Relaxed structures: FrNa2P

One point defect at a time was put into FrNa2P: P vacancy; Fr vacancy; Na interstitial. The perfect cell has 32 atoms. Its lattice was held, and the atoms relaxed.

FrNa2P (Pmmn), relaxed in r2SCAN+D4:
{"group": "Pmmn", "origin": 2, "cell": {"a": 4.958, "b": 7.033, "c": 7.43}, "sites": [["Fr", "2a", 0.25, 0.25, 0.9274], ["Na", "4e", 0.25, 0.039, 0.3985], ["P", "2b", 0.25, 0.75, 0.6786]]}

A neutral P vacancy in FrNa2P (Pmmn), 32-atom cell, relaxed in r2SCAN:
{"group": "Fmm2", "cell": {"a": 14.113, "b": 19.902, "c": 14.936}, "sites": [["Fr", "8b", 0.25, 0.25, 0.2874], ["Fr", "8c", 0, 0.1295, 0.2149], ["Fr", "8c", 0, 0.1299, 0.706], ["Fr", "8d", 0.2385, 0, 0.2829], ["Na", "8d", 0.1438, 0, 0.5506], ["Na", "8d", 0.1444, 0, 0.0559], ["Na", "16e", 0.1059, 0.1247, 0.4484], ["Na", "16e", 0.1104, 0.1302, 0.9507], ["Na", "16e", 0.1451, 0.2486, 0.5526], ["P", "4a", 0, 0, 0.4107], ["P", "8c", 0, 0.2496, 0.9136], ["P", "16e", 0.2493, 0.125, 0.5885]]}

A neutral P vacancy in FrNa2P (Pmmn), 32-atom cell, relaxed in PBEsol:
{"group": "Fmm2", "cell": {"a": 13.745, "b": 19.807, "c": 14.885}, "sites": [["Fr", "8b", 0.25, 0.25, 0.2851], ["Fr", "8c", 0, 0.1286, 0.2161], ["Fr", "8c", 0, 0.1291, 0.7092], ["Fr", "8d", 0.24, 0, 0.2815], ["Na", "8d", 0.1403, 0, 0.5512], ["Na", "8d", 0.1415, 0, 0.0576], ["Na", "16e", 0.109, 0.125, 0.4462], ["Na", "16e", 0.1138, 0.1299, 0.9494], ["Na", "16e", 0.1417, 0.2487, 0.554], ["P", "4a", 0, 0, 0.4037], ["P", "8c", 0, 0.2493, 0.9073], ["P", "16e", 0.2485, 0.1249, 0.5939]]}

A neutral P vacancy in FrNa2P (Pmmn), 32-atom cell, relaxed in r2SCAN+D4:
{"group": "Fmm2", "cell": {"a": 14.067, "b": 19.831, "c": 14.861}, "sites": [["Fr", "8b", 0.25, 0.25, 0.2876], ["Fr", "8c", 0, 0.1295, 0.2147], ["Fr", "8c", 0, 0.1298, 0.7059], ["Fr", "8d", 0.2388, 0, 0.2833], ["Na", "8d", 0.1437, 0, 0.0561], ["Na", "8d", 0.1437, 0, 0.5512], ["Na", "16e", 0.1063, 0.1247, 0.448], ["Na", "16e", 0.1103, 0.1297, 0.9503], ["Na", "16e", 0.1449, 0.2488, 0.5527], ["P", "4a", 0, 0, 0.4105], ["P", "8c", 0, 0.2494, 0.913], ["P", "16e", 0.2494, 0.125, 0.5889]]}

A neutral Fr vacancy in FrNa2P (Pmmn), 32-atom cell, spin-polarized, relaxed in r2SCAN:
{"group": "Fmm2", "cell": {"a": 14.113, "b": 19.902, "c": 14.936}, "sites": [["Fr", "4a", 0, 0, 0.5422], ["Fr", "8c", 0, 0.2486, 0.534], ["Fr", "16e", 0.2423, 0.1199, 0.9642], ["Na", "8d", 0.1012, 0, 0.8127], ["Na", "8d", 0.1055, 0, 0.3022], ["Na", "16e", 0.1075, 0.246, 0.2975], ["Na", "16e", 0.1389, 0.1197, 0.1921], ["Na", "16e", 0.1461, 0.1257, 0.7017], ["P", "8b", 0.25, 0.25, 0.1569], ["P", "8c", 0, 0.124, 0.3384], ["P", "8c", 0, 0.1303, 0.8349], ["P", "8d", 0.2424, 0, 0.6714]]}

A neutral Fr vacancy in FrNa2P (Pmmn), 32-atom cell, spin-polarized, relaxed in PBEsol:
{"group": "Fmm2", "cell": {"a": 13.745, "b": 19.807, "c": 14.885}, "sites": [["Fr", "4a", 0, 0, 0.5391], ["Fr", "8c", 0, 0.2491, 0.532], ["Fr", "16e", 0.2431, 0.1206, 0.966], ["Na", "8d", 0.1035, 0, 0.8159], ["Na", "8d", 0.1088, 0, 0.304], ["Na", "16e", 0.11, 0.2459, 0.2988], ["Na", "16e", 0.1369, 0.1197, 0.1907], ["Na", "16e", 0.1422, 0.1256, 0.6996], ["P", "8b", 0.25, 0.25, 0.1516], ["P", "8c", 0, 0.1237, 0.3424], ["P", "8c", 0, 0.1305, 0.8407], ["P", "8d", 0.2409, 0, 0.6663]]}

A neutral Fr vacancy in FrNa2P (Pmmn), 32-atom cell, spin-polarized, relaxed in r2SCAN+D4:
{"group": "Fmm2", "cell": {"a": 14.067, "b": 19.831, "c": 14.861}, "sites": [["Fr", "4a", 0, 0, 0.5426], ["Fr", "8c", 0, 0.2483, 0.5342], ["Fr", "16e", 0.2424, 0.1198, 0.9641], ["Na", "8d", 0.1016, 0, 0.8131], ["Na", "8d", 0.1059, 0, 0.3026], ["Na", "16e", 0.1079, 0.2459, 0.298], ["Na", "16e", 0.1381, 0.1196, 0.1913], ["Na", "16e", 0.1459, 0.1257, 0.7015], ["P", "8b", 0.25, 0.25, 0.1565], ["P", "8c", 0, 0.124, 0.3389], ["P", "8c", 0, 0.1303, 0.8355], ["P", "8d", 0.2427, 0, 0.6707]]}

A neutral Na interstitial in FrNa2P (Pmmn), 32-atom cell, relaxed in r2SCAN:
33
Lattice="0 7.0567 7.4678 0 -7.0567 7.4678 9.951 -7.0567 0" pbc="T T T"
Fr 9.17 -7.024 0.868
P 5.001 -3.432 2.413
Na 2.488 -1.778 2.833
Na 7.419 -4.928 3.088
Na 4.948 -5.533 4.477
Na 0.024 -1.452 4.534
Na 4.951 -1.452 4.534
Na 0.026 1.514 4.534
P 7.459 -7.027 5.044
P 2.488 0.03 5.18
Fr 7.457 -10.554 6.945
Fr 7.47 -3.498 6.945
Fr 2.488 -3.346 6.914
Fr 2.488 3.408 6.901
Na 2.488 -7.035 7.124
Fr 0.109 0.026 8.157
Fr 4.866 0.026 8.157
Fr 5.756 -7.024 8.335
P 9.923 -10.624 9.88
P 5.003 -3.567 9.88
P 9.925 -3.432 9.881
Na 2.488 -5.243 10.285
Na 2.488 -2.283 10.413
Na 2.488 2.324 10.392
Na 7.504 -9.13 10.556
Na 7.507 -4.928 10.556
Na 7.422 -2.074 10.556
Na 0.022 -1.453 11.936
Na 4.953 -1.453 11.936
Na 0.027 1.524 11.945
Na 4.949 -5.542 12.002
P 2.488 0.028 11.988
P 7.467 -7.027 12.512

A neutral Na interstitial in FrNa2P (Pmmn), 32-atom cell, relaxed in PBEsol:
33
Lattice="0 6.8726 7.4426 0 -6.8726 7.4426 9.9036 -6.8726 0" pbc="T T T"
Fr 9.149 -6.849 0.816
P 4.973 -3.349 2.318
Na 2.476 -1.729 2.827
Na 7.37 -4.844 3.044
Na 4.92 -5.35 4.506
Na 0.019 -1.459 4.524
Na 4.933 -1.459 4.524
Na 0.016 1.511 4.519
P 7.428 -6.845 5.1
P 2.476 0.029 5.209
Fr 7.425 -10.283 6.941
Fr 7.43 -3.41 6.941
Fr 2.476 -3.254 6.903
Fr 2.476 3.317 6.897
Na 2.476 -6.834 7.252
Fr 0.078 0.028 8.066
Fr 4.874 0.028 8.066
Fr 5.706 -6.849 8.259
P 9.883 -10.341 9.759
P 4.973 -3.469 9.759
P 9.882 -3.349 9.761
Na 2.476 -5.086 10.274
Na 2.476 -2.128 10.323
Na 2.476 2.185 10.321
Na 7.484 -8.851 10.491
Na 7.486 -4.844 10.487
Na 7.371 -1.979 10.491
Na 0.031 -1.46 11.943
Na 4.921 -1.46 11.943
Na 0.032 1.523 11.949
Na 4.935 -5.362 11.962
P 2.476 0.029 12.097
P 7.428 -6.845 12.542

A neutral Na interstitial in FrNa2P (Pmmn), 32-atom cell, relaxed in r2SCAN+D4:
33
Lattice="0 7.0334 7.4304 0 -7.0334 7.4304 9.9155 -7.0334 0" pbc="T T T"
Fr 9.14 -7.003 0.862
P 4.983 -3.42 2.394
Na 2.479 -1.764 2.814
Na 7.391 -4.916 3.066
Na 4.931 -5.513 4.46
Na 0.024 -1.452 4.517
Na 4.933 -1.452 4.517
Na 0.024 1.512 4.515
P 7.433 -7.004 5.023
P 2.479 0.03 5.159
Fr 7.433 -10.52 6.907
Fr 7.44 -3.486 6.907
Fr 2.479 -3.341 6.875
Fr 2.479 3.398 6.865
Na 2.479 -7.015 7.105
Fr 0.109 0.027 8.116
Fr 4.849 0.027 8.116
Fr 5.733 -7.003 8.292
P 9.889 -10.589 9.825
P 4.984 -3.555 9.825
P 9.89 -3.42 9.825
Na 2.479 -5.222 10.236
Na 2.479 -2.267 10.35
Na 2.479 2.317 10.338
Na 7.479 -9.096 10.499
Na 7.482 -4.916 10.497
Na 7.394 -2.062 10.499
Na 4.933 -5.521 11.945
Na 0.024 -1.455 11.883
Na 4.934 -1.455 11.883
P 2.479 0.029 11.933
Na 0.027 1.521 11.89
P 7.44 -7.004 12.453
